Relaxed structures: Na2BaNBr

The amount of Cd in Na2BaNBr was varied, by putting it in place of one Na atom in cells of 40, 20 and 10 atoms. In each cell the atoms and the lattice relaxed.

Cd substituting for Na in Na2BaNBr (P4/mmm), 6.25% Cd, relaxed in PBEsol (VASP):
{"group": "Fmmm", "cell": {"a": 10.969, "b": 18.705, "c": 19.271}, "sites": [["Ba", "16k", 0.25, 0.1252, 0.25], ["Ba", "16o", 0.2404, 0.1244, 0.5], ["Br", "16j", 0.25, 0.25, 0.1234], ["Br", "16n", 0.2285, 0, 0.3736], ["Cd", "4a", 0, 0, 0], ["N", "8h", 0, 0.1111, 0], ["N", "8h", 0, 0.1285, 0.5], ["N", "16m", 0, 0.1248, 0.2499], ["Na", "4b", 0, 0, 0.5], ["Na", "8c", 0, 0.25, 0.25], ["Na", "8h", 0, 0.2421, 0], ["Na", "8i", 0, 0, 0.2638], ["Na", "16m", 0, 0.1127, 0.127], ["Na", "16m", 0, 0.1299, 0.3749]]}

Cd substituting for Na in Na2BaNBr (P4/mmm), 12.5% Cd, relaxed in PBEsol (VASP):
{"group": "Immm", "cell": {"a": 9.251, "b": 9.637, "c": 11.105}, "sites": [["Ba", "8m", 0.2452, 0.5, 0.2586], ["Br", "8l", 0, 0.2399, 0.286], ["Cd", "2d", 0, 0.5, 0], ["N", "4e", 0.2486, 0, 0], ["N", "4f", 0.2247, 0.5, 0], ["Na", "2a", 0, 0, 0], ["Na", "2b", 0, 0.5, 0.5], ["Na", "2c", 0, 0, 0.5], ["Na", "8n", 0.2437, 0.25, 0]]}

Cd substituting for Na in Na2BaNBr (P4/mmm), 25% Cd, relaxed in PBEsol (VASP):
10
Lattice="-4.4153 4.9522 0 -4.4153 -4.9522 0 4.4153 0 5.6335" pbc="T T T"
N -6.499 -2.476 0
Cd -4.415 -2.476 0
N -2.332 -2.476 0
Na -6.623 0 0
Na -2.208 0 0
Na -4.415 2.476 0
Ba -2.208 -2.476 2.817
Br -4.415 0 2.817
Br 0 0 2.817
Ba -2.208 2.476 2.817
